Relaxed surfaces of LiFe6Ge6 (P6/mmm)

Miller indices refer to the conventional cell with roughly a = 5.0 Å, c = 8.1 Å. A slab's termination, or an adsorbate's site, needn't be the most stable one. Unless it was free, the lattice is the bulk crystal's, which may come from another functional.

A (0001) slab (12 Fe, 12 Ge and 2 Li atoms, net moment 0.4 μB), relaxed in r2SCAN with the first 10 atoms held:
26
Lattice="5.0263 0 0 -2.5131 4.3529 0 0 0 28.9824" pbc="T T F"
Fe 2.513 0 13.122
Fe -1.257 2.176 13.122
Fe 1.257 2.176 13.122
Ge 0 0 13.839
Ge 2.513 1.451 15.144
Ge 0 2.902 15.144
Ge 0 0 16.449
Fe 2.513 0 17.165
Fe -1.257 2.176 17.165
Fe 1.257 2.176 17.165
Ge 2.513 1.451 6.891
Ge 0 2.902 6.891
Ge 0 0 8.65
Fe 2.513 0 9.049
Fe -1.257 2.176 9.049
Fe 1.257 2.176 9.049
Ge 2.513 1.451 11.103
Ge 0 2.902 11.103
Li 0 0 11.286
Li 0 0 19.065
Ge 2.513 1.451 19.192
Ge 0 2.902 19.192
Fe 2.513 0 21.189
Fe -1.257 2.176 21.189
Fe 1.257 2.176 21.189
Ge 0 0 21.77

A (0001) slab (24 Fe, 24 Ge and 4 Li atoms), relaxed in r2SCAN:
52
Lattice="5.0263 0 0 0 8.7058 0 0 0 30.2873" pbc="T T F"
Ge 0 5.825 6.957
Ge 2.513 7.234 6.957
Ge 0 0.056 8.553
Ge 2.513 4.297 8.553
Fe 2.513 0.004 9.027
Fe 0 4.349 9.027
Fe 1.257 2.176 9.104
Fe 3.77 2.176 9.104
Fe 1.257 6.529 9.08
Fe 3.77 6.529 9.08
Ge 2.513 1.435 11.09
Ge 0 2.918 11.09
Ge 0 5.818 11.102
Ge 2.513 7.241 11.102
Li 2.513 4.362 11.246
Li 0 8.697 11.246
Fe 2.513 0.001 13.112
Fe 1.257 2.176 13.112
Fe 3.77 2.176 13.112
Fe 0 4.352 13.112
Fe 1.257 6.529 13.126
Fe 3.77 6.529 13.126
Ge 0 0 13.855
Ge 2.513 4.352 13.855
Ge 2.513 1.447 15.142
Ge 0 2.906 15.142
Ge 0 5.8 15.145
Ge 2.513 7.259 15.145
Ge 0 0 16.432
Ge 2.513 4.353 16.432
Fe 1.257 2.176 17.161
Fe 3.77 2.176 17.161
Fe 0 4.354 17.176
Fe 1.257 6.529 17.175
Fe 3.77 6.529 17.175
Fe 2.513 8.705 17.176
Li 0 0.012 19.041
Li 2.513 4.341 19.041
Ge 2.513 1.465 19.186
Ge 0 2.888 19.186
Ge 0 5.788 19.198
Ge 2.513 7.271 19.198
Fe 1.257 2.176 21.207
Fe 3.77 2.176 21.207
Fe 1.257 6.529 21.183
Fe 3.77 6.529 21.183
Fe 0 4.357 21.261
Fe 2.513 8.701 21.261
Ge 2.513 4.409 21.734
Ge 0 8.65 21.734
Ge 2.513 1.472 23.331
Ge 0 2.881 23.331

A (10-10) slab (18 Fe, 18 Ge and 3 Li atoms), relaxed in r2SCAN with the first 13 atoms held:
39
Lattice="5.0263 0 0 0 8.0736 0 0 0 25.7477" pbc="T T F"
Ge 0 0 11.423
Ge 0 4.037 11.423
Fe 1.257 2.015 12.148
Fe 3.77 2.015 12.148
Fe 1.257 6.058 12.148
Fe 3.77 6.058 12.148
Ge 2.513 0 12.874
Ge 2.513 4.037 12.874
Li 0 0 14.325
Fe 2.513 2.015 14.325
Ge 0 2.732 14.325
Ge 0 5.342 14.325
Fe 2.513 6.058 14.325
Ge 2.513 4.038 7.084
Ge 2.513 0.001 7.247
Fe 1.308 2.021 7.86
Fe 3.718 2.021 7.86
Fe 1.308 6.055 7.86
Fe 3.718 6.055 7.86
Ge 0 4.038 8.109
Ge 0 0.001 8.332
Fe 0 2.033 9.945
Fe 0 6.041 9.945
Li 2.513 0 10.034
Ge 2.513 2.765 10.001
Ge 2.513 5.309 10.001
Ge 2.513 0 15.771
Ge 2.513 4.037 15.858
Fe 1.253 2.012 16.487
Fe 3.773 2.012 16.487
Fe 1.253 6.062 16.487
Fe 3.773 6.062 16.487
Ge 0 0 17.292
Ge 0 4.037 17.253
Li 2.513 0 18.583
Fe 0 2.059 18.585
Fe 0 6.015 18.585
Ge 2.513 2.723 18.759
Ge 2.513 5.352 18.76

A (10-11) slab (36 Fe, 36 Ge and 6 Li atoms), relaxed in r2SCAN:
78
Lattice="9.5104 0 0 -2.6564 9.6952 0 0 0 25.6345" pbc="T T F"
Li 6.834 9.688 7.252
Ge 3.398 3.538 7.611
Ge 2.103 8.393 7.613
Fe 6.434 0.444 8.082
Fe 1.082 2.891 8.095
Fe 5.733 2.896 8.063
Fe 5.075 5.278 8.064
Fe 4.43 7.743 8.084
Fe -0.238 7.763 8.096
Ge 8.192 2.264 8.225
Ge 6.874 7.075 8.229
Ge 0.873 5.45 8.342
Ge 2.28 0.626 8.354
Ge 4.487 1.226 9.508
Ge 6.909 4.502 9.523
Ge 3.124 6.072 9.484
Ge 5.551 9.336 9.617
Fe 0.364 1.421 9.963
Fe -0.29 3.799 9.952
Fe 4.501 3.843 9.952
Fe -0.969 6.281 9.951
Fe -1.618 8.658 9.963
Fe 3.173 8.684 9.965
Ge 2.12 3.186 10.258
Ge 0.789 8.035 10.263
Li 6.85 1.889 10.832
Li 5.496 6.707 10.829
Ge 2.1 0.576 11.526
Ge 0.771 5.422 11.52
Fe 7.901 4.771 11.843
Fe 3.815 2.34 11.856
Fe 3.145 4.779 11.861
Fe 2.482 7.186 11.866
Fe 1.815 9.626 11.861
Fe 6.576 9.619 11.863
Ge -0.342 2.511 12.2
Ge 5.525 4.122 12.176
Ge -1.68 7.357 12.197
Ge 4.19 8.964 12.196
Ge 5.533 1.518 13.438
Ge 1.894 3.124 13.438
Ge 0.556 7.97 13.435
Ge 4.198 6.36 13.458
Fe 3.147 0.863 13.77
Fe 7.908 0.856 13.772
Fe 7.241 3.295 13.768
Fe 1.822 5.71 13.79
Fe 6.578 5.703 13.773
Fe 5.908 8.141 13.778
Ge 0.769 0.21 14.108
Ge -0.558 5.06 14.113
Li 4.232 3.776 14.815
Li 2.878 8.593 14.814
Ge -0.576 2.447 15.37
Ge -1.907 7.296 15.375
Fe 1.831 1.823 15.672
Fe 6.55 1.797 15.669
Fe 1.181 4.2 15.683
Fe 5.222 6.639 15.681
Fe 0.502 6.682 15.682
Fe -0.152 9.06 15.671
Ge 4.172 1.146 16.016
Ge 2.814 5.979 16.11
Ge 5.238 9.256 16.127
Ge 6.601 4.41 16.151
Ge 0.591 0.161 17.281
Ge -0.659 5.031 17.293
Ge 2.849 3.407 17.406
Ge 1.531 8.217 17.41
Fe 0.451 2.718 17.538
Fe 5.293 2.739 17.549
Fe -0.87 7.59 17.539
Fe 5.945 0.343 17.551
Fe 4.649 5.204 17.569
Fe 3.991 7.586 17.57
Ge 7.621 2.088 18.02
Ge 6.326 6.945 18.022
Li 2.892 0.794 18.384

A (20-21) slab (30 Fe, 30 Ge and 5 Li atoms, net moment 0.1 μB), relaxed in r2SCAN with the first 26 atoms held:
65
Lattice="5.0263 0 0 2.5131 16.7237 0 0 0 24.2969" pbc="T T F"
Ge 2.513 7.418 10.572
Ge 5.026 12.953 10.562
Fe 1.257 5.283 10.748
Fe 3.77 5.283 10.748
Fe 2.513 13.645 10.748
Ge 5.026 3.142 10.923
Li 5.026 15.591 11.273
Ge 2.513 11.315 11.623
Fe 5.026 0.813 11.797
Fe 3.77 9.175 11.797
Fe 6.283 9.175 11.797
Ge 2.513 1.505 11.984
Ge 5.026 7.04 11.973
Ge 2.513 4.025 12.663
Ge 2.513 15.213 12.674
Fe 5.026 4.717 12.85
Fe 3.77 13.078 12.85
Fe 6.283 13.078 12.85
Ge 5.026 10.938 13.024
Li 2.513 6.662 13.374
Ge 5.026 2.387 13.725
Fe 1.257 0.246 13.899
Fe 3.77 0.246 13.899
Fe 5.026 8.608 13.899
Ge 2.513 9.3 14.085
Ge 5.026 14.835 14.075
Li 2.513 16.722 7.231
Ge 5.026 12.346 7.432
Fe 2.513 1.874 7.687
Ge 5.026 2.578 7.688
Fe 3.777 10.168 7.683
Fe 6.275 10.168 7.683
Ge 2.513 8.077 7.76
Ge 5.026 5.079 8.438
Ge 5.026 16.285 8.39
Ge 2.513 12.123 8.522
Fe 2.513 5.866 8.692
Fe 3.803 14.17 8.685
Fe 6.25 14.17 8.685
Li 5.026 7.766 9.08
Ge 2.513 3.554 9.397
Fe 1.266 1.372 9.713
Fe 3.76 1.372 9.713
Fe 2.513 9.782 9.714
Ge 2.513 15.959 9.834
Ge 5.026 10.444 9.925
Ge 2.513 11.815 14.718
Fe 1.271 4.149 14.922
Fe 3.756 4.149 14.922
Ge 5.026 6.266 14.931
Fe 5.026 12.475 14.933
Ge 2.513 1.978 15.24
Li 2.513 14.52 15.592
Fe 1.293 8.1 15.956
Fe 3.733 8.1 15.956
Fe 5.026 16.402 15.95
Ge 5.026 10.145 16.112
Ge 5.026 0.522 16.2
Ge 2.513 5.968 16.21
Ge 5.026 14.187 16.882
Ge 5.026 3.073 16.974
Fe 2.513 3.672 16.967
Fe 3.757 12.098 16.962
Fe 6.295 12.098 16.962
Ge 2.513 9.93 17.199

A (10-10) slab (36 Fe, 36 Ge and 6 Li atoms, net moment 0.2 μB), relaxed in r2SCAN:
78
Lattice="5.0263 0 0 0 16.1473 0 0 0 27.1986" pbc="T T F"
Ge 0 2.134 6.989
Ge 0 6.181 7.049
Fe 2.513 1.941 7.142
Fe 2.513 6.181 7.174
Li 0 15.594 7.238
Ge 2.513 4.051 8.274
Ge 2.513 8.158 8.524
Ge 2.513 16.074 8.482
Ge 2.513 12.136 8.563
Fe 1.261 2.029 9.218
Fe 3.766 2.029 9.218
Fe 1.265 6.059 9.23
Fe 3.761 6.059 9.23
Fe 1.299 10.113 9.337
Fe 3.727 10.113 9.337
Fe 1.292 14.154 9.334
Fe 3.734 14.154 9.334
Ge 0 12.135 9.574
Ge 0 4.049 9.891
Ge 0 8.109 9.874
Ge 0 16.142 9.975
Li 2.513 0.002 11.433
Fe 0 2.024 11.391
Ge 2.513 2.751 11.375
Ge 2.513 5.35 11.373
Fe 0 6.092 11.384
Li 2.513 8.098 11.413
Fe 0 10.14 11.432
Ge 2.513 10.852 11.476
Ge 2.513 13.408 11.465
Fe 0 14.119 11.458
Ge 0 4.054 12.817
Ge 0 0.014 12.891
Ge 0 8.1 12.856
Ge 0 12.129 12.887
Fe 1.262 2.036 13.562
Fe 3.765 2.036 13.562
Fe 1.26 6.075 13.551
Fe 3.766 6.075 13.551
Fe 1.252 10.109 13.637
Fe 3.775 10.109 13.637
Fe 1.253 14.148 13.648
Fe 3.773 14.148 13.648
Ge 2.513 0.026 14.343
Ge 2.513 4.055 14.312
Ge 2.513 8.088 14.308
Ge 2.513 12.128 14.382
Ge 0 2.778 15.723
Ge 0 5.334 15.733
Fe 2.513 6.046 15.741
Li 0 0.024 15.785
Fe 2.513 2.067 15.767
Li 0 8.076 15.766
Fe 2.513 10.098 15.808
Ge 0 10.825 15.824
Ge 0 13.424 15.826
Fe 2.513 14.166 15.814
Ge 2.513 8.068 17.224
Ge 2.513 0.035 17.325
Ge 2.513 12.122 17.307
Ge 2.513 4.061 17.625
Fe 1.214 2.04 17.862
Fe 3.812 2.04 17.862
Fe 1.221 6.08 17.865
Fe 3.806 6.08 17.865
Fe 1.252 10.103 17.981
Fe 3.774 10.103 17.981
Fe 1.248 14.132 17.969
Fe 3.779 14.132 17.969
Ge 0 4.062 18.636
Ge 0 0.085 18.674
Ge 0 8.001 18.717
Ge 0 12.124 18.925
Li 2.513 7.52 19.961
Fe 0 14.255 20.025
Fe 0 10.015 20.056
Ge 2.513 14.255 20.15
Ge 2.513 10.208 20.21
